Relaxed structures from a DFT study of an O vacancy near the interface of amorphous Al2O3 on amorphous InGaZn4O7

They can include metastable forms and reference structures, such as a clean host or a free molecule. Learned potentials proposed many of the starting structures, and made any amorphous part.

A reaction's end (Al52Ga11HIn11O154Zn44, charge +1), relaxed in r2SCAN:
273
Lattice="11 0 0 0 11 0 0 0 25.5228" pbc="T T T"
Al 3.625 1.338 0.043
Zn 3.666 4.394 0.013
H 9.069 4.663 0.022
O 5.619 3.844 0.123
Zn 0.558 1.329 0.236
O 8.577 7.709 0.157
Al 10.721 4.551 0.431
Zn 2.24 6.968 0.393
Zn 10.525 7.902 0.449
Zn 5.099 8.606 0.369
Ga 6.629 0.454 0.552
O 7.004 9.685 0.58
In 7.592 5.782 0.682
O 3.217 8.841 0.768
O 3.032 5.586 1.399
O 6.027 7.162 1.41
Zn 8.623 2.221 1.531
O 3.974 1.848 1.7
O 10.448 1.53 1.862
O 7.777 3.919 2.116
O 0.908 7.564 2.066
In 7.763 8.416 2.125
O 6.87 1.314 2.158
O 10.939 4.443 2.189
In 5.716 3.163 2.291
Zn 4.486 6.498 2.387
O 8.688 6.545 2.544
Zn 1.435 5.674 2.612
Zn 2.398 8.887 2.632
Zn 10.767 10.849 2.82
O 9.569 9.322 2.94
O 1.706 10.666 2.978
Ga 3.074 0.931 3.062
Zn 0.362 2.735 3.218
O 4.887 4.853 3.322
Zn 10.531 7.662 3.539
O 3.816 7.887 3.618
In 8.958 4.796 3.674
O 6.974 9.554 3.651
O 2.193 2.406 3.823
O 4.42 10.957 3.832
Zn 6.318 0.596 3.893
O 5.488 2.497 4.403
O 1.999 5.445 4.468
Zn 5.286 8.932 4.457
Ga 8.662 9.99 4.595
O 10.216 3.337 4.731
In 3.46 3.809 4.696
O 10.296 0.139 4.791
Zn 5.75 5.738 4.836
O 0.949 8.354 4.849
O 9.994 6.275 5.021
Zn 2.636 7.292 5.091
O 7.581 5.016 5.298
Zn 0.992 10.287 5.321
O 7.69 0.412 5.362
O 6.354 7.375 5.574
Zn 4.316 0.516 5.709
In 0.411 4.804 5.757
O 8.945 8.604 5.772
Zn 9.451 1.558 5.919
Ga 8.127 6.854 5.927
O 4.675 4.656 6.11
O 2.464 0.236 6.186
In 6.469 3.231 6.197
O 5.084 9.752 6.213
In 10.76 7.907 6.609
O 1.875 3.571 6.664
O 3.284 7.724 6.846
Zn 6.668 10.791 6.925
O 5.423 1.45 7.045
Zn 1.56 1.648 7.037
O 8.22 2.454 7.145
Zn 5.384 8.153 7.264
O 0.607 6.142 7.439
O 0.775 9.512 7.407
Zn 2.864 9.597 7.405
O 10.738 1.484 7.584
O 8.777 6.891 7.733
Zn 4.706 5.112 7.993
O 6.27 4.028 8.225
Zn 2.376 6.789 8.236
O 6.783 9.593 8.431
Zn 9.731 2.865 8.537
Ga 2.003 3.837 8.527
O 5.619 6.751 8.546
Zn 4.262 1.182 8.578
Zn 0.069 10.837 8.625
Zn 7.02 2.335 8.792
O 2.596 2.123 8.902
Zn 7.318 5.616 8.865
O 3.876 10.297 8.923
Zn 10.269 5.717 8.954
O 3.14 5.125 9.141
In 8.38 8.498 9.175
O 8.817 4.467 9.336
O 0.423 4.002 9.42
O 9.546 10.143 9.69
O 5.708 1.391 9.936
O 2.354 7.741 9.851
O 8.589 2.041 10.068
Zn 5.715 10.222 10.069
O 10.431 7.163 10.24
O 1.183 10.97 10.241
O 7.54 7.064 10.43
Zn 5.537 7.282 10.401
In 2.86 9.613 10.686
Ga 8.581 0.372 10.816
In 2.15 1.704 10.978
Ga 8.44 3.682 11.098
Ga 1.073 7.276 11.054
Zn 3.47 5.124 11.216
O 4.776 8.844 11.248
O 6.616 3.913 11.329
O 7.205 10.34 11.328
Ga 5.421 2.484 11.375
Zn 0.425 4.399 11.38
Zn 10.811 10.003 11.405
O 3.72 3.203 11.555
Zn 8.989 6.95 11.741
O 3.484 0.321 11.81
O 9.621 4.947 11.831
O 4.939 6.146 11.946
O 1.703 5.784 12.046
O 1.198 8.819 12.05
O 9.781 0.418 12.198
O 0.728 2.659 12.16
Zn 6.479 5.312 12.749
O 9.401 8.64 12.666
O 8.451 2.647 12.865
Zn 4.731 7.848 12.978
Zn 7.75 9.589 13.014
O 5.633 1.623 13.107
Ga 10.18 1.988 13.128
Al 4.116 0.547 13.409
O 8.006 6.231 13.601
Zn 0.018 8.603 13.696
Zn 9.683 5.295 13.781
O 3.007 7.542 13.881
Zn 4.27 3.293 13.987
Al 1.997 6.087 14.018
Ga 7.091 2.434 14.079
O 6.332 8.324 14.104
Zn 1.556 2.688 14.154
O 2.677 4.435 14.247
O 0.225 6.681 14.236
O 3.185 1.676 14.286
O 6.149 4.079 14.302
O 4.219 9.995 14.322
O 0.187 1.262 14.439
O 10.524 3.724 14.366
O 7.201 10.644 14.589
Al 7.578 7.323 14.946
Al 2.854 8.935 14.936
O 1.234 9.642 14.855
Al 5.778 9.773 15.232
Al 0.36 0.015 15.578
O 7.773 1.901 15.726
Al 8.129 0.2 15.945
O 9.032 7.828 15.856
Al 5.858 4.771 16.02
O 4.334 5.711 15.997
O 1.826 6.038 16.022
O 9.702 10.422 15.95
O 4.54 3.262 16.126
Al 10.711 3.759 16.087
Al 2.943 4.432 16.149
Al 0.176 6.715 16.061
O 6.852 6.36 16.22
O 1.442 3.279 16.321
O 5.281 0.177 16.547
O 10.059 5.413 16.526
O 3.177 8.432 16.589
O 6.363 8.936 16.687
O 7.342 4.144 16.955
Al 9.718 8.977 16.978
O 0.853 0.554 17.103
Al 4.765 1.8 17.075
O 0.315 8.198 17.084
O 9.798 2.836 17.215
Al 8.448 5.444 17.402
Al 3.465 6.523 17.369
Al 7.891 2.518 17.492
Al 1.531 2.027 17.605
O 7.725 0.087 17.708
Al 6.381 7.509 17.772
Al 1.911 8.678 17.825
O 3.067 4.731 17.938
O 3.225 1.58 17.961
Al 6.063 10.29 17.96
O 6.111 2.33 18.169
O 4.989 6.607 18.41
O 7.763 6.672 18.512
O 2.402 7.221 18.63
O 9.473 9.482 18.676
O 2.207 10.056 18.847
O 0.954 2.924 19.049
Al 10.101 3.13 19.029
O 9.149 4.644 19.002
O 8.72 1.965 19.131
O 5.976 8.861 19.068
Al 8.923 0.19 19.231
O 5.072 0.161 19.324
Al 3.316 0.368 19.252
Al 2.585 4.253 19.525
Al 5.729 3.103 19.685
O 6.434 4.708 19.962
Al 8.152 5.703 20.017
Al 5.188 5.953 20.036
O 3.944 3.097 20.11
O 1.153 5.314 20.055
Al 9.985 8.555 20.083
O 10.68 0.337 20.249
O 0.717 8.444 20.175
Al 2.009 7.015 20.337
Al 1.174 10.183 20.425
O 9.304 7.045 20.45
O 3.59 5.565 20.631
Al 5.047 8.656 20.564
O 7.754 10.835 20.558
O 2.454 0.44 20.802
Al 6.097 0.362 20.843
O 3.321 8.334 20.988
O 5.932 2.09 21.133
O 10.282 3.161 21.17
O 5.862 7.158 21.168
Al 0.662 4.371 21.405
Al 10.748 1.412 21.7
O 9.547 9.256 21.651
O 5.318 9.995 21.66
O 8.348 5.445 21.839
Al 4.293 2.629 21.853
O 2.231 3.753 22.036
O 1.854 6.627 22.138
Al 9.035 7.168 22.197
Al 8.384 10.478 22.229
O 0.93 10.133 22.367
Al 9.178 4.087 22.463
Al 3.321 5.331 22.518
Al 2.36 0.331 22.595
O 9.257 1.111 22.566
O 3.977 1.151 22.785
O 4.787 4.074 22.82
Al 2.997 8.053 22.763
O 1.078 1.668 22.91
O 10.805 4.828 22.912
O 6.843 0.331 23.022
O 7.668 7.879 22.986
Al 6 7.195 23.072
O 4.237 6.808 23.166
O 10.451 7.485 23.227
Al 10.59 9.309 23.344
O 7.767 3.344 23.367
Al 5.085 10.556 23.392
O 3.263 9.827 23.479
Al 7.947 1.594 23.64
Al 0.816 6.352 23.656
Al 1.657 3.275 23.796
O 8.936 9.936 23.904
Al 6.177 4.202 23.959
O 2.279 5.077 24.084
O 5.783 8.839 24.074
O 6.596 5.868 24.21
O 1.944 7.836 24.235
Al 7.706 8.841 24.55
O 3.023 2.745 24.785
Al 2.116 9.558 25.004
O 5.047 0.38 25.097
O 0.339 3.156 25.084
O 0.291 9.514 25.065
O 2.166 0.327 25.444
O 8.006 1.463 25.352
O 0.264 6.108 25.395

A reaction's end (Al52Ga11HIn11O154Zn44, charge +1), relaxed in r2SCAN:
273
Lattice="11 0 0 0 11 0 0 0 25.5228" pbc="T T T"
Al 3.59 1.359 0.018
Zn 3.624 4.373 0.015
O 5.541 3.707 0.088
Zn 0.576 1.377 0.201
In 7.875 5.864 0.206
O 8.651 7.844 0.155
Zn 2.28 6.971 0.381
Zn 5.127 8.577 0.364
Ga 6.56 0.433 0.522
Al 10.63 4.591 0.499
Zn 10.595 7.969 0.512
O 6.963 9.674 0.576
O 3.245 8.841 0.737
O 6.131 7.125 1.319
O 3.065 5.596 1.397
Zn 8.686 1.853 1.629
H 8.132 4.155 1.577
O 3.973 1.816 1.687
O 10.55 1.486 1.889
O 0.975 7.575 2.047
O 6.831 1.242 2.148
In 7.777 8.342 2.127
O 10.96 4.45 2.235
In 5.693 3.1 2.263
Zn 4.607 6.465 2.316
O 7.97 3.606 2.389
Zn 1.475 5.693 2.628
Zn 2.487 8.857 2.625
O 8.932 6.675 2.789
Zn 10.869 10.804 2.844
O 9.576 9.388 2.885
O 1.779 10.617 2.987
Ga 3.108 0.903 3.07
Zn 0.409 2.723 3.248
O 4.96 4.824 3.281
Zn 10.53 7.691 3.534
O 3.887 7.825 3.596
O 7 9.51 3.643
O 2.241 2.384 3.831
In 9.107 4.839 3.783
O 4.445 10.925 3.842
Zn 6.33 0.543 3.907
O 5.504 2.475 4.387
O 2.044 5.414 4.478
Zn 5.333 8.883 4.465
Ga 8.699 9.97 4.566
In 3.518 3.788 4.684
O 10.342 0.118 4.804
O 10.306 3.307 4.784
Zn 5.803 5.722 4.81
O 0.961 8.31 4.835
Zn 2.676 7.271 5.074
O 10.059 6.197 5.233
O 7.728 0.394 5.337
O 7.614 4.994 5.295
Zn 1.008 10.24 5.362
O 6.39 7.347 5.591
Zn 4.335 0.478 5.721
O 9.001 8.572 5.727
In 0.505 4.764 5.837
Zn 9.505 1.544 5.92
Ga 8.168 6.841 5.947
O 4.725 4.651 6.09
O 2.488 0.206 6.207
In 6.509 3.214 6.182
O 5.139 9.733 6.208
In 10.795 7.849 6.625
O 1.968 3.541 6.704
O 3.312 7.717 6.836
Zn 6.715 10.785 6.915
O 5.45 1.438 7.037
Zn 1.609 1.628 7.071
O 8.249 2.418 7.142
Zn 5.42 8.144 7.268
O 0.79 9.48 7.41
Zn 2.881 9.572 7.422
O 0.687 6.121 7.517
O 10.779 1.48 7.596
O 8.801 6.912 7.761
Zn 4.747 5.102 7.976
O 6.316 4.026 8.207
Zn 2.443 6.785 8.258
O 6.815 9.601 8.434
Zn 9.755 2.853 8.542
Zn 4.293 1.17 8.574
Ga 2.051 3.829 8.567
O 5.637 6.746 8.553
Zn 0.088 10.819 8.623
Zn 7.04 2.328 8.786
O 2.638 2.113 8.938
Zn 7.35 5.62 8.867
O 3.902 10.286 8.923
Zn 10.31 5.711 8.979
O 3.2 5.115 9.16
In 8.403 8.502 9.195
O 8.852 4.465 9.329
O 0.464 3.979 9.449
O 9.567 10.149 9.699
O 5.727 1.396 9.937
O 2.386 7.74 9.872
O 8.604 2.044 10.069
Zn 5.737 10.22 10.065
O 1.203 10.969 10.239
O 10.446 7.17 10.256
O 7.552 7.061 10.438
Zn 5.55 7.284 10.406
In 2.881 9.62 10.693
Ga 8.597 0.378 10.82
In 2.152 1.706 10.996
Ga 8.451 3.686 11.093
Ga 1.089 7.287 11.062
Zn 3.482 5.134 11.223
O 6.625 3.923 11.316
O 4.795 8.851 11.254
O 7.221 10.343 11.325
Ga 5.434 2.489 11.373
Zn 0.437 4.404 11.4
Zn 10.83 10.018 11.409
O 3.738 3.215 11.599
Zn 8.998 6.958 11.748
O 3.494 0.329 11.812
O 9.627 4.95 11.833
O 4.944 6.157 11.954
O 1.711 5.794 12.056
O 1.208 8.83 12.058
O 9.797 0.429 12.203
O 0.735 2.662 12.18
Zn 6.486 5.317 12.741
O 9.399 8.649 12.672
O 8.443 2.65 12.861
Zn 4.725 7.855 12.982
Zn 7.748 9.596 13.017
O 5.638 1.624 13.103
Ga 10.174 2.002 13.138
Al 4.12 0.56 13.412
O 8.001 6.239 13.601
Zn 0.015 8.616 13.696
Zn 9.677 5.309 13.781
Zn 4.247 3.318 13.941
O 3.001 7.555 13.887
Al 1.988 6.102 14.022
Ga 7.08 2.449 14.076
O 6.326 8.336 14.102
Zn 1.55 2.69 14.17
O 0.215 6.692 14.237
O 3.185 1.689 14.285
O 6.129 4.09 14.292
O 2.657 4.448 14.254
O 4.21 10.005 14.32
O 10.503 3.732 14.365
O 0.172 1.276 14.455
O 7.189 10.656 14.586
Al 7.564 7.33 14.941
Al 2.842 8.951 14.937
O 1.222 9.657 14.859
Al 5.768 9.784 15.225
Al 0.339 0.023 15.585
O 7.752 1.919 15.725
Al 8.11 0.219 15.942
O 9.013 7.835 15.856
O 9.679 10.434 15.947
Al 5.832 4.78 16.01
O 4.314 5.729 15.996
O 1.813 6.059 16.029
O 4.518 3.28 16.119
Al 10.685 3.771 16.085
Al 2.932 4.44 16.145
Al 0.158 6.728 16.063
O 6.833 6.371 16.215
O 1.419 3.293 16.318
O 5.259 0.197 16.536
O 10.036 5.427 16.523
O 3.156 8.454 16.593
O 6.34 8.952 16.685
O 7.314 4.158 16.948
Al 9.692 8.989 16.972
O 0.821 0.562 17.115
Al 4.737 1.818 17.066
O 0.29 8.216 17.081
O 9.776 2.847 17.214
Al 8.412 5.467 17.388
Al 3.427 6.539 17.359
Al 7.857 2.535 17.494
Al 1.499 2.041 17.599
O 7.694 0.111 17.702
Al 6.343 7.526 17.77
Al 1.885 8.699 17.823
O 3.193 1.596 17.949
O 3.041 4.746 17.933
Al 6.029 10.31 17.951
O 6.074 2.353 18.173
O 4.949 6.631 18.409
O 7.721 6.685 18.51
O 2.365 7.237 18.625
O 9.434 9.499 18.665
O 2.179 10.073 18.853
O 0.928 2.946 19.043
Al 10.068 3.15 19.024
O 9.111 4.66 18.99
O 8.687 1.986 19.128
O 5.934 8.885 19.06
Al 8.887 0.21 19.216
O 5.033 0.184 19.311
Al 3.277 0.397 19.252
Al 2.531 4.265 19.508
Al 5.671 3.125 19.686
O 6.384 4.728 19.968
O 1.107 5.336 20.04
Al 8.114 5.713 20.009
Al 5.141 5.978 20.035
O 3.881 3.109 20.103
Al 9.943 8.569 20.067
O 10.635 0.352 20.242
O 0.674 8.465 20.168
Al 1.964 7.03 20.33
O 9.27 7.055 20.433
Al 1.135 10.202 20.418
Al 4.99 8.687 20.546
O 7.711 10.865 20.541
O 3.543 5.581 20.632
Al 6.056 0.388 20.827
O 2.406 0.472 20.804
O 3.268 8.352 20.979
O 5.861 2.108 21.134
O 10.246 3.183 21.149
O 5.819 7.197 21.157
Al 0.615 4.402 21.395
O 9.477 9.254 21.636
O 5.261 10.03 21.641
Al 10.707 1.436 21.687
Al 4.209 2.639 21.845
O 8.326 5.457 21.828
O 2.169 3.771 22.042
O 1.794 6.641 22.134
Al 9.003 7.199 22.178
Al 8.354 10.521 22.202
O 0.874 10.157 22.352
O 9.211 1.15 22.545
Al 9.132 4.084 22.45
Al 3.265 5.346 22.518
Al 2.298 0.353 22.603
O 3.905 1.179 22.81
O 4.697 4.064 22.829
Al 2.936 8.066 22.753
O 1.009 1.69 22.929
O 10.764 4.824 22.916
O 6.808 0.348 23.013
Al 5.939 7.225 23.039
O 7.647 7.845 23.046
O 4.175 6.832 23.148
O 10.417 7.505 23.211
Al 10.555 9.326 23.346
O 7.721 3.346 23.368
Al 5.035 10.564 23.375
O 3.208 9.834 23.459
Al 7.918 1.598 23.656
Al 0.762 6.367 23.67
Al 1.543 3.328 23.802
O 8.907 9.984 23.875
Al 6.098 4.161 23.953
O 5.746 8.87 24.037
O 2.215 5.102 24.094
O 6.464 5.847 24.1
O 1.899 7.838 24.245
Al 7.683 8.905 24.541
O 2.86 2.757 24.844
O 0.279 9.549 25.048
Al 2.106 9.566 25.003
O 5.001 0.394 25.064
O 0.187 3.201 25.091
O 2.151 0.324 25.442
O 7.978 1.436 25.369
O 0.166 6.118 25.399

A reaction's end (Al52Ga11HIn11O154Zn44, charge +1), relaxed in r2SCAN:
273
Lattice="11 0 0 0 11 0 0 0 25.5228" pbc="T T T"
Al 3.605 1.345 0.048
Zn 3.541 4.409 0.052
Zn 0.521 1.286 0.194
O 5.511 3.934 0.184
O 8.528 7.708 0.155
Al 10.738 4.55 0.372
Zn 2.204 6.998 0.416
Zn 5.048 8.658 0.363
Ga 6.632 0.488 0.524
Zn 10.477 7.922 0.469
O 7.011 9.723 0.57
In 7.428 5.836 0.721
O 3.174 8.851 0.794
O 2.947 5.603 1.442
O 5.929 7.235 1.425
Zn 8.631 2.215 1.482
O 3.962 1.858 1.702
O 10.44 1.529 1.845
O 7.801 3.962 1.956
O 6.874 1.352 2.134
O 10.851 4.455 2.136
O 0.849 7.592 2.089
In 7.728 8.455 2.12
In 5.698 3.182 2.277
Zn 4.413 6.521 2.405
O 8.528 6.538 2.522
Zn 1.339 5.701 2.623
Zn 2.366 8.908 2.653
Zn 10.751 10.86 2.817
O 9.546 9.332 2.929
O 1.686 10.684 3.004
Ga 3.056 0.949 3.063
Zn 0.337 2.743 3.192
O 4.872 4.875 3.307
In 8.933 4.806 3.621
Zn 10.53 7.727 3.6
O 3.78 7.913 3.64
O 6.951 9.594 3.646
O 2.172 2.437 3.801
O 4.407 10.987 3.837
Zn 6.305 0.631 3.881
O 5.52 2.527 4.372
O 1.958 5.465 4.459
Zn 5.272 8.945 4.453
Ga 8.64 10.016 4.59
O 10.192 3.355 4.693
In 3.428 3.84 4.689
O 10.277 0.153 4.783
Zn 5.743 5.747 4.825
O 0.933 8.374 4.891
O 9.967 6.282 4.966
Zn 2.612 7.303 5.111
O 7.571 5.012 5.263
Zn 0.97 10.309 5.335
O 7.677 0.436 5.362
O 6.352 7.382 5.559
Zn 4.297 0.505 5.719
In 0.374 4.815 5.748
O 8.946 8.609 5.729
Zn 9.437 1.569 5.919
Ga 8.126 6.859 5.896
O 4.66 4.666 6.095
O 2.449 0.24 6.194
In 6.463 3.239 6.187
O 5.092 9.758 6.209
O 1.855 3.587 6.648
In 10.729 7.931 6.653
O 3.279 7.741 6.853
Zn 6.661 10.807 6.927
O 5.407 1.463 7.028
Zn 1.556 1.661 7.041
O 8.216 2.473 7.142
Zn 5.382 8.165 7.264
O 0.591 6.15 7.421
O 0.755 9.534 7.426
Zn 2.834 9.602 7.432
O 10.729 1.497 7.574
O 8.791 6.92 7.705
Zn 4.697 5.12 7.983
O 6.262 4.038 8.208
Zn 2.367 6.787 8.229
O 6.78 9.601 8.427
Zn 9.729 2.877 8.537
Ga 1.996 3.846 8.516
O 5.619 6.756 8.536
Zn 4.263 1.196 8.578
Zn 0.061 10.867 8.643
Zn 7.022 2.356 8.793
O 2.586 2.129 8.883
Zn 7.309 5.623 8.865
O 3.872 10.31 8.923
Zn 10.261 5.722 8.952
O 3.133 5.134 9.128
In 8.377 8.511 9.186
O 8.806 4.479 9.329
O 0.414 4.012 9.405
O 9.54 10.159 9.689
O 2.341 7.761 9.829
O 5.716 1.397 9.928
O 8.589 2.052 10.067
Zn 5.712 10.23 10.071
O 10.426 7.173 10.226
O 1.184 10.983 10.248
O 7.54 7.066 10.421
Zn 5.534 7.28 10.396
In 2.86 9.619 10.693
Ga 8.575 0.384 10.821
In 2.162 1.71 10.977
Ga 1.071 7.283 11.039
Ga 8.441 3.688 11.102
Zn 3.473 5.119 11.226
O 4.776 8.843 11.241
O 6.617 3.917 11.325
O 7.205 10.339 11.328
Ga 5.426 2.485 11.377
Zn 0.428 4.407 11.371
Zn 10.806 10.01 11.414
O 3.722 3.198 11.508
Zn 8.986 6.951 11.742
O 3.502 0.325 11.806
O 9.624 4.953 11.825
O 4.946 6.146 11.94
O 1.706 5.791 12.027
O 1.2 8.823 12.038
O 9.781 0.433 12.195
O 0.735 2.672 12.152
O 9.409 8.65 12.642
Zn 6.479 5.31 12.757
O 8.46 2.657 12.867
Zn 4.743 7.849 12.978
Zn 7.753 9.585 13.018
O 5.65 1.63 13.11
Ga 10.191 2 13.13
Al 4.135 0.542 13.408
O 8.011 6.235 13.598
Zn 0.019 8.591 13.686
Zn 9.678 5.287 13.783
O 3.016 7.54 13.867
Zn 4.311 3.278 14.03
Al 2.007 6.084 14.01
Ga 7.116 2.432 14.097
Zn 1.582 2.694 14.138
O 6.345 8.32 14.1
O 2.723 4.441 14.215
O 0.226 6.673 14.219
O 3.206 1.675 14.281
O 6.183 4.08 14.316
O 4.232 9.99 14.321
O 0.218 1.254 14.41
O 10.526 3.726 14.376
O 7.213 10.636 14.595
O 1.242 9.626 14.833
Al 2.864 8.926 14.932
Al 7.582 7.315 14.957
Al 5.789 9.762 15.241
Al 0.376 0.005 15.549
O 7.798 1.896 15.747
O 9.05 7.832 15.833
O 9.719 10.43 15.947
Al 8.134 0.189 15.96
Al 5.891 4.775 16.039
O 4.354 5.708 16
O 1.83 6.022 15.986
Al 0.187 6.714 16.047
O 4.582 3.257 16.137
Al 10.747 3.77 16.097
Al 2.965 4.444 16.132
O 6.855 6.365 16.233
O 1.487 3.267 16.253
O 5.317 0.167 16.541
O 10.09 5.419 16.559
O 3.19 8.424 16.583
O 6.352 8.903 16.694
O 7.379 4.146 16.968
Al 9.736 8.973 16.959
O 0.91 0.532 17.061
Al 4.823 1.792 17.084
O 0.333 8.193 17.069
O 9.848 2.851 17.232
Al 3.501 6.506 17.391
Al 1.603 2.006 17.523
Al 7.95 2.531 17.513
Al 8.507 5.401 17.482
O 7.731 0.026 17.712
Al 6.408 7.473 17.792
Al 1.927 8.664 17.82
O 3.275 1.552 17.936
O 3.071 4.734 17.923
Al 6.07 10.255 17.961
O 6.151 2.33 18.195
O 5.013 6.572 18.432
O 7.773 6.623 18.56
O 2.421 7.21 18.628
O 9.479 9.441 18.661
O 2.213 10.04 18.845
O 1.08 2.943 18.931
O 8.771 1.912 19.097
Al 10.178 3.088 19.084
O 9.158 4.59 19.052
O 5.982 8.836 19.081
Al 8.93 0.148 19.225
Al 3.316 0.357 19.245
O 5.075 0.139 19.316
Al 2.504 4.185 19.469
Al 5.729 3.099 19.705
O 6.441 4.694 20.037
Al 10.005 8.506 20.048
O 3.931 3.101 20.111
O 1.136 5.302 20.065
Al 8.175 5.639 20.1
Al 5.18 5.936 20.071
O 0.729 8.414 20.166
O 10.674 0.259 20.265
Al 2.023 6.97 20.335
Al 1.18 10.148 20.424
O 9.351 6.987 20.453
O 3.567 5.574 20.649
Al 5.035 8.652 20.568
O 7.751 10.818 20.554
Al 6.095 0.348 20.829
O 2.449 0.422 20.801
O 10.496 3.05 20.951
O 3.311 8.332 20.998
O 5.907 2.071 21.147
O 5.84 7.16 21.194
Al 0.57 4.364 21.408
O 9.505 9.185 21.634
Al 10.736 1.436 21.659
O 5.3 9.999 21.66
Al 4.263 2.62 21.846
O 8.323 5.554 21.979
O 2.171 3.765 22.057
O 1.829 6.635 22.152
Al 9.018 7.315 22.164
Al 8.394 10.485 22.22
O 0.942 10.069 22.377
O 9.235 1.129 22.532
Al 3.268 5.326 22.514
Al 2.342 0.312 22.591
O 3.951 1.152 22.797
O 4.716 4.067 22.835
Al 2.976 8.056 22.767
O 1.057 1.617 22.932
O 6.838 0.324 23.026
O 10.755 4.817 22.951
O 7.623 7.933 22.996
Al 5.97 7.216 23.076
Al 8.974 4.542 23.189
O 4.211 6.801 23.192
O 10.421 7.49 23.263
Al 10.604 9.306 23.373
Al 5.069 10.57 23.386
O 7.614 3.385 23.478
O 3.254 9.83 23.497
Al 7.92 1.631 23.587
Al 0.805 6.368 23.665
Al 1.629 3.243 23.771
O 8.955 9.939 23.893
Al 6.04 4.214 24.013
O 2.229 5.081 24.105
O 5.747 8.859 24.091
O 6.59 5.864 24.22
O 1.921 7.848 24.248
Al 7.688 8.879 24.548
O 2.985 2.747 24.797
H 9.129 4.737 25.049
Al 2.102 9.568 25.012
O 5.038 0.406 25.097
O 0.309 3.128 25.07
O 0.276 9.533 25.098
O 8.025 1.459 25.308
O 0.238 6.134 25.411
O 2.159 0.323 25.473
